Relaxed structures from a DFT study of N on Si's site at the Lomer edge dislocation in Si (Fd-3m)

They can include metastable forms and reference structures, such as a clean host or a free molecule. Learned potentials proposed many of the starting structures, and made any amorphous part.

The defect in the dipole's cell (NSi559, charge -1, net moment 1.9 μB), relaxed in r2SCAN:
560
Lattice="19.118 -19.3038 -1.9265 19.1181 19.3038 1.9234 0 0 15.3992" pbc="T T T"
Si 19.2 -17.25 -0.001
Si 21.218 -15.867 -0.002
Si 17.39 -15.842 -0.001
Si 15.896 -11.679 0.002
Si 19.629 -11.739 -0.003
Si 23.473 -11.73 -0.003
Si 12.072 -11.641 -0.05
Si 14.008 -10.355 -0.031
Si 25.453 -10.363 -0.002
Si 17.785 -10.316 0
Si 21.555 -10.343 -0.003
Si 8.278 -6.482 0
Si 12.119 -6.48 0
Si 15.827 -6.318 0.002
Si 19.538 -6.193 -0.001
Si 23.401 -6.158 -0.003
Si 27.349 -6.026 -0.002
Si 31.267 -6.024 -0.002
Si 10.198 -5.245 0.001
Si 6.495 -5.03 0
Si 13.901 -5.028 0
Si 17.583 -4.822 0
Si 21.402 -4.801 -0.001
Si 25.294 -4.728 -0.003
Si 33.328 -4.725 -0.002
Si 29.31 -4.559 -0.001
Si 9.009 -1.248 0.001
Si 11.393 -1.246 0.002
Si 5.413 -0.768 0.001
Si 14.987 -0.766 -0.001
Si 1.539 -0.711 0
Si 18.849 -0.71 -0.001
Si 22.721 -0.664 -0.006
Si 35.894 -0.659 -0.006
Si 26.669 -0.491 -0.035
Si 31.938 -0.489 -0.035
Si 29.307 3.991 1.809
Si 18.852 -18.593 1.924
Si 17.584 -14.486 1.924
Si 21.4 -14.495 1.923
Si 19.536 -13.106 1.924
Si 23.402 -13.133 1.923
Si 15.828 -12.996 1.924
Si 14.026 -9.057 1.904
Si 10.195 -9.034 1.92
Si 17.785 -8.983 1.925
Si 21.557 -8.951 1.922
Si 25.452 -8.927 1.922
Si 29.31 -8.918 1.923
Si 8.266 -7.766 1.921
Si 12.124 -7.765 1.92
Si 15.873 -7.654 1.914
Si 19.631 -7.56 1.924
Si 23.475 -7.56 1.922
Si 27.378 -7.472 1.922
Si 10.2 -4.001 1.927
Si 6.589 -3.73 1.926
Si 13.813 -3.726 1.926
Si 17.395 -3.468 1.926
Si 21.22 -3.43 1.921
Si 25.172 -3.315 1.909
Si 33.444 -3.309 1.911
Si 29.304 -3.087 1.918
Si 8.512 -2.484 1.926
Si 11.888 -2.484 1.927
Si 4.991 -2.105 1.926
Si 15.412 -2.101 1.925
Si 19.203 -2.054 1.925
Si 23.061 -2.011 1.921
Si 35.562 -2.01 1.92
Si 27.069 -1.851 1.906
Si 31.543 -1.848 1.906
Si 7.945 1.895 1.925
Si 12.454 1.896 1.925
Si 3.942 2.021 1.925
Si 16.445 2.024 1.925
Si 20.296 2.052 1.924
Si 24.089 2.1 1.925
Si 34.518 2.103 1.924
Si 27.617 2.487 1.927
Si 30.995 2.487 1.928
Si 10.201 3.113 1.925
Si 6.049 3.343 1.924
Si 14.346 3.348 1.925
Si 18.286 3.44 1.925
Si 22.103 3.462 1.925
Si 25.688 3.721 1.921
Si 32.921 3.725 1.921
Si 8.26 7.489 1.924
Si 12.129 7.489 1.925
Si 16.031 7.575 1.924
Si 19.873 7.565 1.923
Si 23.605 7.623 1.926
Si 27.431 7.662 1.874
Si 10.196 8.935 1.925
Si 14.054 8.942 1.925
Si 25.494 8.947 1.893
Si 17.949 8.963 1.924
Si 21.718 8.988 1.925
Si 29.31 8.991 1.912
Si 23.687 12.984 1.926
Si 16.103 13.149 1.925
Si 19.973 13.112 1.926
Si 18.109 14.503 1.925
Si 21.933 14.48 1.926
Si 19.203 -17.249 3.849
Si 21.221 -15.866 3.848
Si 17.393 -15.842 3.849
Si 15.896 -11.684 3.85
Si 19.634 -11.737 3.849
Si 23.475 -11.729 3.848
Si 25.455 -10.361 3.848
Si 14.037 -10.317 3.85
Si 17.785 -10.32 3.85
Si 21.559 -10.34 3.849
Si 12.119 -6.491 3.849
Si 15.813 -6.342 3.849
Si 19.537 -6.192 3.847
Si 23.404 -6.152 3.843
Si 27.349 -6.022 3.845
Si 31.267 -6.021 3.846
Si 10.198 -5.255 3.85
Si 6.498 -5.037 3.85
Si 13.898 -5.034 3.849
Si 17.571 -4.837 3.848
Si 21.401 -4.799 3.846
Si 25.297 -4.717 3.84
Si 33.323 -4.715 3.84
Si 29.309 -4.555 3.844
Si 9.01 -1.248 3.849
Si 14.984 -0.766 3.849
Si 18.844 -0.71 3.848
Si 22.712 -0.666 3.847
Si 35.902 -0.66 3.847
Si 26.653 -0.531 3.847
Si 31.953 -0.528 3.847
Si 7.552 0.542 3.85
Si 12.851 0.545 3.85
Si 16.788 0.673 3.85
Si 20.653 0.712 3.849
Si 34.093 0.772 3.848
Si 28.114 1.255 3.848
Si 10.197 4.577 3.85
Si 6.176 4.743 3.849
Si 18.1 4.81 3.849
Si 21.91 4.817 3.85
Si 25.596 5.02 3.847
Si 33.018 5.023 3.847
Si 29.307 5.208 3.797
Si 8.237 6.041 3.85
Si 23.667 6.306 3.848
Si 27.396 6.448 3.839
Si 31.217 6.45 3.839
Si 25.482 10.245 3.828
Si 21.722 10.32 3.85
Si 14.052 10.378 3.85
Si 17.949 10.355 3.85
Si 23.635 11.648 3.838
Si 16.031 11.745 3.849
Si 19.877 11.744 3.85
Si 12.128 11.831 3.85
Si 18.287 15.876 3.848
Si 12.113 -11.583 3.85
Si 8.278 -6.493 3.85
Si 11.393 -1.246 3.85
Si 5.416 -0.769 3.85
Si 1.544 -0.71 3.85
Si 3.609 0.666 3.85
Si 24.519 0.77 3.851
Si 30.493 1.258 3.851
Si 14.214 4.745 3.85
Si 12.157 6.043 3.85
Si 16.104 6.174 3.85
Si 19.963 6.2 3.851
Si 22.123 15.835 3.853
Si 20.312 17.247 3.85
Si 18.853 -18.595 5.773
Si 17.584 -14.486 5.774
Si 21.4 -14.495 5.774
Si 19.536 -13.106 5.773
Si 23.402 -13.133 5.773
Si 15.828 -12.996 5.775
Si 14.027 -9.057 5.796
Si 10.195 -9.034 5.781
Si 17.787 -8.982 5.773
Si 21.56 -8.946 5.773
Si 25.453 -8.924 5.773
Si 29.31 -8.915 5.773
Si 8.266 -7.766 5.78
Si 12.124 -7.764 5.779
Si 15.874 -7.653 5.784
Si 19.633 -7.558 5.773
Si 23.48 -7.553 5.773
Si 27.378 -7.467 5.773
Si 10.2 -4.001 5.772
Si 6.59 -3.73 5.773
Si 13.812 -3.727 5.773
Si 17.392 -3.469 5.769
Si 21.217 -3.432 5.772
Si 25.16 -3.331 5.772
Si 33.455 -3.326 5.773
Si 29.305 -3.097 5.773
Si 8.512 -2.485 5.773
Si 11.888 -2.484 5.774
Si 4.992 -2.106 5.774
Si 15.411 -2.102 5.772
Si 19.2 -2.055 5.771
Si 23.058 -2.015 5.773
Si 35.567 -2.014 5.772
Si 27.053 -1.88 5.772
Si 31.558 -1.881 5.773
Si 7.946 1.895 5.774
Si 12.452 1.896 5.774
Si 3.944 2.021 5.775
Si 16.443 2.024 5.774
Si 20.292 2.053 5.773
Si 24.085 2.1 5.774
Si 34.521 2.104 5.772
Si 27.611 2.483 5.773
Si 30.996 2.486 5.774
Si 10.201 3.113 5.775
Si 6.051 3.343 5.774
Si 14.344 3.348 5.775
Si 18.283 3.441 5.775
Si 22.1 3.461 5.774
Si 25.685 3.721 5.773
Si 32.922 3.724 5.773
Si 29.302 3.991 5.773
Si 8.26 7.49 5.775
Si 12.128 7.491 5.775
Si 16.029 7.576 5.775
Si 19.867 7.568 5.775
Si 23.606 7.618 5.774
Si 27.389 7.72 5.774
Si 10.195 8.937 5.775
Si 14.053 8.944 5.776
Si 17.945 8.966 5.776
Si 21.717 8.983 5.774
Si 25.465 8.986 5.774
Si 29.31 8.996 5.774
Si 23.702 12.96 5.773
Si 19.974 13.112 5.774
Si 16.1 13.155 5.77
Si 18.11 14.505 5.773
Si 21.944 14.465 5.773
Si 19.2 -17.251 7.698
Si 21.218 -15.867 7.698
Si 17.39 -15.843 7.698
Si 15.897 -11.679 7.697
Si 19.63 -11.738 7.699
Si 23.474 -11.729 7.698
Si 12.072 -11.641 7.749
Si 14.008 -10.355 7.731
Si 25.454 -10.361 7.698
Si 17.785 -10.315 7.698
Si 21.556 -10.341 7.697
Si 8.278 -6.481 7.701
Si 12.119 -6.479 7.7
Si 15.828 -6.317 7.697
Si 19.54 -6.191 7.698
Si 23.405 -6.151 7.702
Si 27.349 -6.021 7.7
Si 31.266 -6.02 7.7
Si 10.198 -5.245 7.7
Si 6.495 -5.03 7.7
Si 13.902 -5.027 7.7
Si 17.583 -4.821 7.697
Si 21.403 -4.798 7.699
Si 25.298 -4.716 7.705
Si 33.322 -4.715 7.706
Si 29.309 -4.554 7.702
Si 9.01 -1.249 7.698
Si 11.393 -1.247 7.699
Si 5.416 -0.769 7.699
Si 14.984 -0.767 7.697
Si 1.545 -0.713 7.699
Si 18.843 -0.713 7.697
Si 22.712 -0.666 7.698
Si 35.902 -0.661 7.697
Si 26.653 -0.531 7.699
Si 31.954 -0.528 7.699
Si 7.552 0.542 7.699
Si 12.85 0.545 7.699
Si 3.609 0.666 7.699
Si 16.788 0.672 7.698
Si 20.652 0.71 7.697
Si 24.518 0.77 7.697
Si 34.093 0.772 7.696
Si 28.114 1.254 7.697
Si 30.493 1.257 7.697
Si 10.197 4.577 7.7
Si 6.176 4.743 7.699
Si 14.214 4.745 7.7
Si 18.1 4.81 7.7
Si 21.911 4.817 7.699
Si 25.596 5.02 7.7
Si 33.017 5.023 7.7
Si 29.307 5.208 7.75
Si 8.237 6.041 7.7
Si 12.157 6.043 7.7
Si 16.105 6.174 7.701
Si 19.963 6.2 7.699
Si 23.667 6.306 7.699
Si 27.396 6.448 7.708
Si 31.217 6.449 7.708
Si 25.481 10.246 7.72
Si 21.721 10.321 7.698
Si 14.051 10.381 7.7
Si 17.945 10.36 7.7
Si 23.634 11.649 7.709
Si 19.876 11.746 7.699
Si 12.127 11.836 7.7
Si 16.026 11.754 7.7
Si 22.125 15.834 7.695
Si 18.29 15.874 7.699
Si 20.315 17.245 7.696
Si 18.841 -18.594 9.623
Si 17.577 -14.489 9.625
Si 21.396 -14.496 9.624
Si 19.532 -13.108 9.625
Si 23.4 -13.134 9.623
Si 15.84 -12.981 9.622
Si 10.195 -9.021 9.629
Si 14.046 -9.023 9.622
Si 17.79 -8.98 9.623
Si 21.559 -8.95 9.622
Si 25.453 -8.926 9.623
Si 29.31 -8.918 9.623
Si 8.264 -7.755 9.627
Si 12.126 -7.754 9.626
Si 15.891 -7.631 9.622
Si 19.635 -7.558 9.622
Si 23.477 -7.559 9.622
Si 27.378 -7.472 9.623
Si 10.2 -3.996 9.624
Si 6.588 -3.725 9.625
Si 13.814 -3.722 9.624
Si 17.397 -3.463 9.623
Si 21.22 -3.43 9.624
Si 25.172 -3.314 9.635
Si 33.444 -3.309 9.636
Si 29.304 -3.086 9.628
Si 8.511 -2.481 9.624
Si 11.889 -2.48 9.625
Si 4.99 -2.102 9.625
Si 15.413 -2.098 9.623
Si 19.206 -2.051 9.624
Si 23.062 -2.011 9.625
Si 35.562 -2.009 9.625
Si 27.069 -1.85 9.64
Si 31.543 -1.848 9.64
Si 7.945 1.894 9.624
Si 12.454 1.895 9.624
Si 3.942 2.02 9.625
Si 16.446 2.023 9.624
Si 20.296 2.05 9.623
Si 24.089 2.099 9.622
Si 34.518 2.103 9.621
Si 27.617 2.487 9.619
Si 30.995 2.487 9.62
Si 10.201 3.113 9.625
Si 6.049 3.343 9.624
Si 14.346 3.347 9.625
Si 18.286 3.439 9.624
Si 22.103 3.461 9.623
Si 25.687 3.721 9.626
Si 32.921 3.725 9.625
Si 8.26 7.49 9.624
Si 12.128 7.491 9.624
Si 16.031 7.575 9.625
Si 19.872 7.567 9.624
Si 23.605 7.623 9.621
Si 10.195 8.937 9.624
Si 14.054 8.943 9.625
Si 17.948 8.965 9.624
Si 21.717 8.988 9.622
Si 29.31 8.991 9.635
Si 23.686 12.985 9.622
Si 19.972 13.114 9.624
Si 16.099 13.156 9.63
Si 18.107 14.506 9.625
Si 21.932 14.481 9.623
Si 29.306 3.991 9.737
Si 27.43 7.662 9.673
Si 25.494 8.947 9.655
Si 19.15 -17.244 11.549
Si 21.189 -15.867 11.548
Si 17.322 -15.838 11.548
Si 15.905 -11.675 11.549
Si 19.635 -11.738 11.548
Si 23.476 -11.73 11.547
Si 12.131 -11.565 11.549
Si 25.455 -10.362 11.547
Si 14.054 -10.3 11.549
Si 17.793 -10.313 11.548
Si 21.559 -10.342 11.547
Si 12.12 -6.476 11.549
Si 15.827 -6.318 11.549
Si 19.538 -6.192 11.547
Si 23.402 -6.158 11.547
Si 27.349 -6.025 11.548
Si 31.267 -6.024 11.548
Si 10.198 -5.243 11.55
Si 6.494 -5.028 11.55
Si 13.903 -5.025 11.549
Si 17.583 -4.822 11.548
Si 21.402 -4.801 11.547
Si 25.294 -4.728 11.548
Si 33.328 -4.725 11.549
Si 29.309 -4.559 11.547
Si 9.01 -1.246 11.55
Si 14.988 -0.765 11.549
Si 7.55 0.543 11.55
Si 12.853 0.546 11.549
Si 3.603 0.667 11.55
Si 16.794 0.673 11.549
Si 20.664 0.711 11.547
Si 24.532 0.77 11.548
Si 34.08 0.772 11.546
Si 10.197 4.577 11.549
Si 6.174 4.742 11.549
Si 14.216 4.744 11.55
Si 21.917 4.814 11.55
Si 25.58 5.036 11.542
Si 33.034 5.039 11.541
Si 8.236 6.04 11.549
Si 12.158 6.043 11.55
Si 23.656 6.32 11.546
Si 21.718 10.323 11.547
Si 25.462 10.28 11.547
Si 14.051 10.379 11.55
Si 17.947 10.356 11.549
Si 16.029 11.745 11.55
Si 19.873 11.746 11.548
Si 23.617 11.671 11.546
Si 12.127 11.832 11.55
Si 22.12 15.84 11.549
Si 20.31 17.25 11.549
Si 8.277 -6.478 11.55
Si 11.393 -1.244 11.55
Si 5.412 -0.767 11.551
Si 1.538 -0.709 11.552
Si 18.851 -0.709 11.55
Si 22.721 -0.664 11.552
Si 35.894 -0.659 11.551
Si 26.669 -0.492 11.581
Si 31.937 -0.489 11.581
Si 28.124 1.326 11.577
Si 30.483 1.329 11.579
Si 18.105 4.807 11.55
Si 16.107 6.172 11.55
Si 19.967 6.198 11.55
Si 27.443 6.369 11.624
Si 31.17 6.37 11.624
Si 18.287 15.877 11.551
Si 29.307 5.007 11.848
Si 18.842 -18.595 13.475
Si 17.576 -14.488 13.472
Si 21.395 -14.496 13.472
Si 19.531 -13.108 13.471
Si 23.399 -13.134 13.471
Si 15.839 -12.981 13.476
Si 10.195 -9.021 13.471
Si 14.047 -9.023 13.476
Si 17.79 -8.98 13.475
Si 21.559 -8.951 13.472
Si 25.453 -8.927 13.472
Si 29.31 -8.919 13.473
Si 8.264 -7.756 13.473
Si 12.127 -7.754 13.473
Si 15.892 -7.632 13.476
Si 19.635 -7.559 13.473
Si 23.477 -7.561 13.472
Si 27.378 -7.473 13.472
Si 10.2 -3.996 13.475
Si 6.589 -3.726 13.475
Si 13.813 -3.722 13.475
Si 17.396 -3.465 13.473
Si 21.218 -3.433 13.473
Si 25.16 -3.332 13.472
Si 33.456 -3.327 13.473
Si 29.305 -3.098 13.473
Si 8.511 -2.481 13.474
Si 11.889 -2.48 13.475
Si 4.99 -2.103 13.476
Si 15.413 -2.1 13.474
Si 19.204 -2.053 13.474
Si 23.06 -2.019 13.473
Si 35.565 -2.016 13.472
Si 27.055 -1.878 13.472
Si 31.556 -1.88 13.473
Si 7.939 1.895 13.475
Si 12.46 1.896 13.475
Si 3.921 2.022 13.475
Si 16.467 2.025 13.474
Si 20.346 2.055 13.474
Si 24.196 2.106 13.473
Si 34.412 2.109 13.472
Si 27.827 2.712 13.472
Si 30.78 2.715 13.473
Si 10.201 3.114 13.474
Si 6.039 3.343 13.474
Si 14.356 3.348 13.475
Si 18.316 3.439 13.475
Si 22.17 3.466 13.474
Si 25.776 3.774 13.473
Si 32.832 3.777 13.473
N 29.305 3.923 13.473
Si 8.26 7.489 13.474
Si 12.128 7.489 13.474
Si 16.029 7.575 13.474
Si 19.867 7.567 13.474
Si 23.597 7.627 13.473
Si 27.372 7.739 13.473
Si 10.196 8.935 13.474
Si 14.053 8.943 13.474
Si 17.945 8.964 13.474
Si 21.71 8.99 13.473
Si 25.448 9.002 13.473
Si 29.311 8.997 13.473
Si 23.688 12.984 13.473
Si 16.103 13.149 13.474
Si 19.973 13.113 13.474
Si 18.109 14.503 13.474
Si 21.933 14.48 13.474
Si 29.307 5.007 15.097
Si 27.443 6.369 15.322
Si 31.17 6.37 15.321
Si 7.55 0.542 15.4
Si 12.853 0.545 15.4
Si 3.603 0.666 15.4
Si 16.794 0.672 15.4
Si 20.663 0.709 15.401
Si 24.531 0.77 15.399
Si 34.08 0.772 15.399
Si 28.124 1.326 15.367
Si 30.484 1.329 15.367
Si 10.197 4.577 15.399
Si 6.174 4.742 15.399
Si 14.216 4.745 15.399
Si 18.105 4.808 15.398
Si 21.918 4.814 15.397
Si 25.58 5.036 15.404
Si 33.034 5.039 15.404
Si 8.236 6.04 15.398
Si 12.158 6.042 15.399
Si 16.107 6.172 15.399
Si 19.968 6.197 15.397
Si 23.657 6.32 15.4
Si 21.718 10.323 15.399
Si 25.462 10.279 15.4
Si 14.051 10.378 15.399
Si 17.947 10.355 15.4
Si 16.029 11.745 15.399
Si 19.873 11.746 15.399
Si 23.617 11.671 15.401
Si 12.127 11.831 15.399
Si 22.122 15.838 15.4
Si 18.29 15.872 15.399
Si 20.312 17.247 15.399
